Relaxed crystal structures

Rb2PdCl6 (Fm-3m), relaxed in r2SCAN+rVV10:
{"group": "Fm-3m", "cell": {"a": 9.794}, "sites": [["Rb", "8c", 0.25, 0.25, 0.25], ["Pd", "4a", 0, 0, 0], ["Cl", "24e", 0.2378, 0, 0]]}

Ag2PtCl6 (Fm-3m), relaxed in r2SCAN+rVV10:
{"group": "Fm-3m", "cell": {"a": 9.294}, "sites": [["Ag", "8c", 0.25, 0.25, 0.25], ["Pt", "4a", 0, 0, 0], ["Cl", "24e", 0.2475, 0, 0]]}

Na2NiCl6 (Fm-3m), relaxed in r2SCAN+rVV10:
{"group": "Fm-3m", "cell": {"a": 9.229}, "sites": [["Na", "8c", 0.25, 0.25, 0.25], ["Ni", "4a", 0, 0, 0], ["Cl", "24e", 0.2396, 0, 0]]}

PtIn2Cl6 (Fm-3m), relaxed in r2SCAN+rVV10:
{"group": "Fm-3m", "cell": {"a": 9.682}, "sites": [["In", "8c", 0.25, 0.25, 0.25], ["Pt", "4a", 0, 0, 0], ["Cl", "24e", 0.2402, 0, 0]]}
